Relaxed structures: P63/mmc ZrNi3(10-10) on Fm-3m PbSe(111)

3 cells of ZrNi3(10-10) on 4 of PbSe(111), with [0001] along [1-10]; the film is strained by +1.9% and −4.4% in the plane and +0.9% along its normal. The learned potential PET-MAD placed the film on the substrate, for up to three pairs of terminations. DFT then relaxed up to 6 Å on each side of the interface, with the rest of the substrate held and the rest of the film rigid, and the same atoms of each slab alone.

The interface (54 Ni, 28 Pb, 28 Se and 18 Zr atoms), relaxed in r2SCAN+rVV10:
128
Lattice="-2.1726 3.763 0 -13.0356 -7.5261 0 0 0 51.2" pbc="T T F"
Pb -10.967 -1.316 6.721
Pb -4.45 2.447 6.721
Se -8.78 -2.56 8.097
Se -2.262 1.203 8.097
Se -10.799 -6.227 8.216
Se -4.281 -2.464 8.216
Pb -10.921 -3.79 9.896
Pb -4.404 -0.027 9.896
Pb -8.701 -0.012 10.033
Pb -2.183 3.751 10.033
Se -13.087 -5.048 11.721
Se -6.569 -1.284 11.721
Se -8.637 -4.984 11.789
Se -2.119 -1.221 11.789
Pb -10.863 -6.272 13.531
Pb -8.69 -2.509 13.531
Pb -4.345 -2.509 13.531
Pb -2.173 1.254 13.531
Se -10.863 -3.763 15.305
Se -6.518 -3.763 15.305
Se -4.345 0 15.305
Se 0 0 15.305
Pb -13.036 -5.017 17.079
Pb -8.69 -5.017 17.079
Pb -6.518 -1.254 17.079
Pb -2.173 -1.254 17.079
Se -10.863 -6.272 18.853
Se -8.69 -2.509 18.853
Se -4.345 -2.509 18.853
Se -2.173 1.254 18.853
Pb -10.863 -3.763 20.627
Pb -6.518 -3.763 20.627
Pb -4.345 0 20.627
Pb 0 0 20.627
Se -13.036 -5.017 22.401
Se -8.69 -5.017 22.401
Se -6.518 -1.254 22.401
Se -2.173 -1.254 22.401
Pb -10.863 -6.272 24.175
Pb -8.69 -2.509 24.175
Pb -4.345 -2.509 24.175
Pb -2.173 1.254 24.175
Se -6.543 -3.777 25.855
Se -10.846 -3.753 26.034
Se -4.426 -0.047 25.955
Se 0 0 25.952
Pb -6.568 -1.283 27.641
Pb -12.883 -4.929 27.727
Pb -8.653 -4.995 27.798
Pb -2.724 0.932 28.009
Se -10.857 -6.268 29.422
Se -4.883 2.196 29.406
Se -6.521 -3.763 29.574
Pb -9.854 -3.177 30.611
Pb -5.604 -0.723 30.677
Se -1.247 1.789 31.084
Zr -10.979 -6.334 32.103
Zr -2.333 -1.343 32.093
Zr -6.648 -3.834 32.212
Ni -0.141 -0.079 32.348
Ni -8.832 -5.094 32.476
Ni -4.476 -2.58 32.532
Ni -13.215 -5.117 33.089
Ni -10.949 -3.807 33.071
Ni -8.894 -2.621 33.097
Ni -6.588 -1.29 33.141
Ni -4.531 -0.102 33.102
Ni -2.277 1.199 33.099
Ni -12.137 -7.002 34.478
Ni -9.889 -5.703 34.512
Ni -7.792 -4.493 34.539
Ni -3.418 -1.967 34.54
Ni -1.175 -0.673 34.481
Ni -5.528 -3.186 34.564
Ni -1.224 1.808 35.23
Ni -9.92 -3.212 35.25
Ni -5.568 -0.7 35.277
Zr -12.08 -4.46 35.365
Zr -7.748 -1.959 35.367
Zr -3.404 0.55 35.38
Zr -0.137 -0.073 36.841
Zr -8.832 -5.093 36.86
Zr -4.482 -2.581 36.872
Ni -11.004 -6.347 37.006
Ni -6.658 -3.838 37.005
Ni -2.309 -1.327 37.011
Ni -13.12 -5.063 37.714
Ni -11.056 -3.865 37.714
Ni -8.775 -2.555 37.714
Ni -6.711 -1.356 37.714
Ni -4.43 -0.046 37.714
Ni -2.366 1.152 37.714
Ni -12.033 -6.944 39.134
Ni -9.97 -5.747 39.133
Ni -7.688 -4.435 39.134
Ni -5.625 -3.238 39.133
Ni -3.342 -1.927 39.134
Ni -1.28 -0.729 39.133
Ni -12.089 -4.462 39.846
Ni -7.743 -1.953 39.846
Ni -3.398 0.555 39.846
Zr -9.916 -3.21 39.945
Zr -5.57 -0.701 39.945
Zr -1.225 1.807 39.945
Zr -11.002 -6.343 41.504
Ni -8.829 -5.09 41.546
Zr -6.657 -3.835 41.504
Ni -4.483 -2.581 41.546
Zr -2.312 -1.326 41.504
Ni -0.138 -0.073 41.546
Ni -13.205 -5.107 42.257
Ni -10.969 -3.816 42.257
Ni -8.86 -2.599 42.257
Ni -6.624 -1.308 42.257
Ni -4.515 -0.09 42.257
Ni -2.279 1.201 42.257
Ni -12.159 -7.012 43.738
Ni -9.842 -5.674 43.738
Ni -7.814 -4.503 43.738
Ni -5.497 -3.166 43.738
Ni -3.469 -1.994 43.738
Ni -1.152 -0.657 43.738
Ni -9.914 -3.207 44.28
Ni -5.569 -0.698 44.28
Ni -1.224 1.811 44.28
Zr -12.087 -4.462 44.503
Zr -7.742 -1.953 44.503
Zr -3.397 0.555 44.503

The strained slab of P63/mmc ZrNi3(10-10) alone (54 Ni and 18 Zr atoms), relaxed in r2SCAN+rVV10:
72
Lattice="-2.1726 3.763 0 -13.0356 -7.5261 0 0 0 25.6" pbc="T T F"
Zr -11.013 -6.348 6.695
Zr -6.668 -3.84 6.695
Zr -2.323 -1.331 6.695
Ni -8.841 -5.094 6.933
Ni -4.495 -2.585 6.933
Ni -0.15 -0.077 6.933
Ni -13.258 -5.136 7.467
Ni -10.941 -3.798 7.468
Ni -8.913 -2.627 7.467
Ni -6.596 -1.29 7.467
Ni -4.567 -0.118 7.467
Ni -2.251 1.219 7.468
Ni -12.134 -6.997 8.95
Ni -9.892 -5.702 8.95
Ni -7.789 -4.488 8.95
Ni -5.547 -3.193 8.95
Ni -3.444 -1.979 8.95
Ni -1.201 -0.685 8.95
Ni -9.927 -3.214 9.647
Ni -5.581 -0.705 9.647
Ni -1.236 1.804 9.647
Zr -12.099 -4.468 9.716
Zr -7.754 -1.959 9.716
Zr -3.409 0.55 9.716
Zr -8.84 -5.096 11.257
Zr -4.495 -2.587 11.257
Zr -0.15 -0.078 11.257
Ni -11.013 -6.35 11.38
Ni -6.668 -3.841 11.379
Ni -2.323 -1.333 11.379
Ni -13.131 -5.068 12.091
Ni -11.067 -3.87 12.091
Ni -8.786 -2.559 12.091
Ni -6.722 -1.361 12.091
Ni -4.441 -0.05 12.091
Ni -2.377 1.148 12.091
Ni -12.044 -6.949 13.511
Ni -9.982 -5.751 13.509
Ni -7.699 -4.44 13.511
Ni -5.636 -3.243 13.509
Ni -3.354 -1.931 13.511
Ni -1.291 -0.734 13.509
Ni -12.1 -4.467 14.223
Ni -7.755 -1.958 14.223
Ni -3.409 0.551 14.223
Zr -9.927 -3.215 14.322
Zr -5.582 -0.706 14.322
Zr -1.236 1.803 14.322
Zr -11.013 -6.348 15.881
Ni -8.84 -5.095 15.923
Zr -6.668 -3.839 15.881
Ni -4.494 -2.586 15.923
Zr -2.323 -1.33 15.881
Ni -0.149 -0.077 15.923
Ni -13.216 -5.112 16.633
Ni -10.98 -3.821 16.634
Ni -8.871 -2.603 16.633
Ni -6.635 -1.312 16.634
Ni -4.526 -0.095 16.633
Ni -2.29 1.197 16.634
Ni -12.17 -7.016 18.114
Ni -9.853 -5.679 18.114
Ni -7.825 -4.508 18.114
Ni -5.508 -3.17 18.114
Ni -3.48 -1.999 18.114
Ni -1.163 -0.661 18.114
Ni -9.925 -3.211 18.657
Ni -5.58 -0.702 18.657
Ni -1.235 1.806 18.657
Zr -12.098 -4.466 18.88
Zr -7.753 -1.958 18.88
Zr -3.408 0.551 18.88

The interface (54 Ni, 28 Pb, 28 Se and 18 Zr atoms), relaxed in r2SCAN+rVV10:
128
Lattice="-2.1726 3.763 0 -13.0356 -7.5261 0 0 0 51.2" pbc="T T F"
Pb -10.967 -1.316 6.843
Pb -4.45 2.447 6.843
Se -8.78 -2.56 8.219
Se -2.262 1.203 8.219
Se -10.799 -6.227 8.337
Se -4.281 -2.464 8.337
Pb -10.921 -3.79 10.017
Pb -4.404 -0.027 10.017
Pb -8.701 -0.012 10.155
Pb -2.183 3.751 10.155
Se -13.087 -5.048 11.843
Se -6.569 -1.284 11.843
Se -8.637 -4.984 11.911
Se -2.119 -1.221 11.911
Pb -10.863 -6.272 13.653
Pb -8.69 -2.509 13.653
Pb -4.345 -2.509 13.653
Pb -2.173 1.254 13.653
Se -10.863 -3.763 15.427
Se -6.518 -3.763 15.427
Se -4.345 0 15.427
Se 0 0 15.427
Pb -13.036 -5.017 17.201
Pb -8.69 -5.017 17.201
Pb -6.518 -1.254 17.201
Pb -2.173 -1.254 17.201
Se -10.863 -6.272 18.975
Se -8.69 -2.509 18.975
Se -4.345 -2.509 18.975
Se -2.173 1.254 18.975
Pb -10.863 -3.763 20.749
Pb -6.518 -3.763 20.749
Pb -4.345 0 20.749
Pb 0 0 20.749
Se -13.036 -5.017 22.523
Se -8.69 -5.017 22.523
Se -6.518 -1.254 22.523
Se -2.173 -1.254 22.523
Pb -10.863 -6.272 24.297
Pb -8.69 -2.509 24.297
Pb -4.345 -2.509 24.297
Pb -2.173 1.254 24.297
Se -11.028 -3.562 26.078
Se -8.575 -0.057 26.11
Se -2.157 3.714 26.067
Se -4.293 -0.129 26.18
Pb -8.751 -4.658 27.428
Pb -4.18 2.414 27.802
Pb -12.827 -5.449 28.249
Pb -6.216 -1.336 28.212
Se -6.219 1.058 29.911
Se -14.781 -4.139 30.003
Pb -10.02 -2.329 30.005
Pb -2.974 0.437 30.415
Se -11.039 -4.954 30.8
Se -7.27 -2.762 30.843
Ni -5.087 1.672 31.98
Ni -3.001 2.928 31.98
Ni -13.835 -3.325 32.072
Ni -7.291 0.449 32.058
Ni -11.591 -2.222 32.158
Ni -9.363 -0.934 32.171
Zr -13.849 -5.858 32.914
Zr -5.085 -0.828 32.934
Ni -11.631 -4.688 32.97
Zr -9.383 -3.484 32.969
Ni -7.223 -2.13 33.003
Ni -2.947 0.413 32.957
Zr -4.033 2.292 34.39
Zr -12.701 -2.792 34.486
Ni -10.486 -1.574 34.546
Zr -8.325 -0.258 34.496
Ni -14.893 -3.987 34.551
Ni -6.189 1.026 34.563
Ni -12.765 -5.308 35.267
Ni -10.453 -4.016 35.287
Ni -8.391 -2.822 35.289
Ni -6.116 -1.469 35.276
Ni -4.08 -0.255 35.268
Ni -1.799 1.066 35.262
Ni -13.85 -3.424 36.71
Ni -11.549 -2.111 36.709
Ni -9.495 -0.924 36.712
Ni -7.204 0.413 36.718
Ni -5.151 1.608 36.698
Ni -2.876 2.924 36.694
Ni -13.786 -5.897 37.424
Ni -9.44 -3.388 37.424
Ni -5.095 -0.88 37.424
Zr -11.613 -4.643 37.541
Zr -7.268 -2.134 37.541
Zr -2.922 0.375 37.541
Zr -14.871 -4.015 39.039
Zr -10.526 -1.507 39.039
Zr -6.181 1.002 39.039
Ni -12.699 -2.761 39.154
Ni -8.354 -0.252 39.154
Ni -4.008 2.257 39.154
Ni -12.647 -5.24 39.867
Ni -10.577 -4.045 39.867
Ni -8.302 -2.732 39.867
Ni -6.232 -1.536 39.867
Ni -3.957 -0.223 39.867
Ni -1.887 0.973 39.867
Ni -13.727 -3.355 41.29
Ni -11.67 -2.168 41.288
Ni -9.382 -0.846 41.29
Ni -7.325 0.341 41.288
Ni -5.037 1.662 41.29
Ni -2.98 2.85 41.288
Ni -11.613 -4.642 41.983
Ni -7.268 -2.133 41.983
Ni -2.922 0.376 41.983
Zr -13.785 -5.897 42.15
Zr -9.44 -3.388 42.15
Zr -5.094 -0.879 42.15
Zr -12.696 -2.762 43.624
Zr -8.351 -0.253 43.624
Zr -4.006 2.256 43.624
Ni -14.87 -4.014 43.708
Ni -10.525 -1.505 43.708
Ni -6.18 1.003 43.708
Ni -12.742 -5.296 44.359
Ni -10.478 -3.991 44.358
Ni -8.397 -2.788 44.359
Ni -6.133 -1.482 44.358
Ni -4.052 -0.279 44.359
Ni -1.788 1.027 44.358

The strained slab of P63/mmc ZrNi3(10-10) alone (54 Ni and 18 Zr atoms), relaxed in r2SCAN+rVV10:
72
Lattice="-2.1726 3.763 0 -13.0356 -7.5261 0 0 0 25.6" pbc="T T F"
Ni -13.786 -3.346 6.66
Ni -11.677 -2.128 6.66
Ni -9.441 -0.837 6.66
Ni -7.332 0.381 6.66
Ni -5.096 1.672 6.66
Ni -2.986 2.889 6.66
Ni -11.645 -4.619 7.179
Ni -7.3 -2.11 7.179
Ni -2.955 0.399 7.179
Zr -13.818 -5.873 7.498
Zr -9.472 -3.364 7.498
Zr -5.127 -0.856 7.498
Zr -12.731 -2.737 8.865
Zr -8.386 -0.228 8.865
Zr -4.041 2.281 8.865
Ni -14.904 -3.991 9.089
Ni -10.558 -1.482 9.089
Ni -6.213 1.026 9.089
Ni -12.785 -5.277 9.806
Ni -10.505 -3.96 9.806
Ni -8.44 -2.768 9.806
Ni -6.159 -1.451 9.806
Ni -4.095 -0.259 9.806
Ni -1.814 1.057 9.806
Ni -13.868 -3.393 11.2
Ni -11.594 -2.08 11.2
Ni -9.523 -0.884 11.2
Ni -7.249 0.428 11.2
Ni -5.178 1.624 11.2
Ni -2.904 2.937 11.2
Ni -13.818 -5.872 11.934
Ni -9.472 -3.364 11.934
Ni -5.127 -0.855 11.934
Zr -11.645 -4.618 12.051
Zr -7.3 -2.11 12.051
Zr -2.954 0.399 12.051
Zr -14.903 -3.991 13.55
Zr -10.558 -1.482 13.55
Zr -6.213 1.027 13.55
Ni -12.731 -2.736 13.664
Ni -8.386 -0.228 13.664
Ni -4.04 2.281 13.664
Ni -12.679 -5.216 14.378
Ni -10.61 -4.02 14.377
Ni -8.334 -2.707 14.378
Ni -6.264 -1.511 14.377
Ni -3.989 -0.198 14.378
Ni -1.919 0.997 14.377
Ni -13.759 -3.331 15.8
Ni -11.702 -2.143 15.798
Ni -9.414 -0.822 15.8
Ni -7.357 0.366 15.798
Ni -5.069 1.687 15.8
Ni -3.012 2.874 15.798
Ni -11.645 -4.617 16.493
Ni -7.3 -2.108 16.493
Ni -2.954 0.4 16.493
Zr -13.817 -5.872 16.66
Zr -9.472 -3.364 16.66
Zr -5.126 -0.855 16.66
Zr -12.728 -2.737 18.134
Zr -8.383 -0.228 18.134
Zr -4.038 2.28 18.134
Ni -14.902 -3.99 18.218
Ni -10.557 -1.481 18.218
Ni -6.212 1.028 18.218
Ni -12.774 -5.272 18.869
Ni -10.51 -3.966 18.869
Ni -8.429 -2.763 18.869
Ni -6.165 -1.457 18.869
Ni -4.084 -0.254 18.869
Ni -1.82 1.051 18.869
